Relaxed surfaces of Mg10Sb2Te7 (Imm2)

Miller indices refer to the conventional cell with roughly a = 13.7 Å, b = 13.7 Å, c = 6.5 Å. A slab's termination, or an adsorbate's site, needn't be the most stable one. Unless it was free, the lattice is the bulk crystal's, which may come from another functional.

A (100) slab (20 Mg, 4 Sb and 14 Te atoms), relaxed in r2SCAN+rVV10:
38
Lattice="6.5232 0 0 0 13.7368 0 0 0 26.0141" pbc="T T F"
Sb 5.021 0 7.143
Te 4.762 4.669 7.069
Te 4.762 9.068 7.069
Mg 6.177 2.439 7.617
Mg 6.177 11.298 7.617
Mg 6.156 6.868 7.83
Mg 3.417 0 9.434
Mg 6.508 0 9.528
Mg 3.407 4.613 9.475
Mg 3.407 9.123 9.475
Te 1.678 2.329 9.622
Te 1.722 6.868 9.614
Te 1.678 11.408 9.622
Sb 4.943 0 11.817
Te 4.984 4.599 11.789
Te 4.984 9.138 11.789
Mg 0.107 6.868 11.938
Mg 0.013 2.284 12.02
Mg 0.013 11.453 12.02
Mg 3.274 4.585 13.994
Mg 3.274 9.152 13.994
Mg 3.368 0 14.076
Te 1.722 2.27 14.225
Sb 1.682 6.868 14.197
Te 1.722 11.467 14.225
Te 4.984 0 16.4
Te 4.939 4.54 16.392
Te 4.939 9.197 16.392
Mg 0.145 2.255 16.539
Mg 3.246 6.868 16.486
Mg 0.145 11.482 16.539
Mg 0.155 6.868 16.581
Mg 2.894 0 18.184
Mg 2.916 4.429 18.397
Mg 2.916 9.308 18.397
Te 1.5 2.2 18.946
Sb 1.76 6.868 18.871
Te 1.5 11.537 18.946

A (130) slab (30 Mg, 6 Sb and 21 Te atoms), relaxed in r2SCAN+rVV10 with the first 32 atoms held:
57
Lattice="6.5232 0 0 3.2616 21.7557 0 0 0 29.499" pbc="T T F"
Te 1.578 0.728 11.535
Te 4.839 7.97 11.505
Te 8.15 15.227 11.52
Mg 3.21 5.688 12.271
Mg 6.551 13.03 12.251
Mg 3.21 20.198 12.288
Te 4.911 3.603 12.993
Sb 1.633 10.878 12.967
Te 4.911 18.096 12.96
Mg 3.301 15.935 13.65
Mg 3.301 1.46 13.735
Mg 3.145 8.697 13.692
Mg 6.551 8.697 13.692
Sb 1.633 6.517 14.418
Te 4.911 13.792 14.392
Te 8.172 21.055 14.425
Mg 6.551 4.365 15.134
Mg 3.21 11.707 15.114
Mg 6.472 18.953 15.096
Te 8.101 16.667 15.849
Te 1.627 2.168 15.865
Te 4.839 9.425 15.88
Mg 3.21 7.14 16.633
Mg 6.472 14.386 16.616
Mg 3.29 21.727 16.595
Te 4.911 5.037 17.304
Te 8.172 12.3 17.338
Sb 4.894 19.576 17.311
Mg 3.301 2.877 17.994
Mg 3.289 17.395 18.037
Mg 6.407 17.395 18.037
Mg 6.562 10.157 18.08
Te 4.93 20.82 7.116
Sb 4.895 2.225 8.342
Mg 3.8 18.71 8.399
Te 5.214 16.403 8.471
Mg 6.422 0.035 8.903
Mg 6.632 21.636 9.095
Te 5.191 12.307 9.938
Mg 3.775 14.638 9.874
Sb 8.266 19.546 10.077
Mg 3.093 2.96 10.159
Te 1.521 5.139 10.224
Mg 6.355 2.972 10.595
Mg 6.576 17.449 10.637
Mg 3.648 10.465 11.092
Mg 6.619 7.146 16.797
Te 1.666 8.03 18.755
Te 5.079 1.004 18.913
Sb 4.99 15.181 18.921
Mg 6.886 20.506 18.94
Mg 3.306 12.945 19.565
Mg 6.504 12.847 20.027
Te 4.855 10.753 20.132
Te 8.175 18.289 20.137
Mg 7.067 15.863 20.738
Te 8.351 13.757 21.78
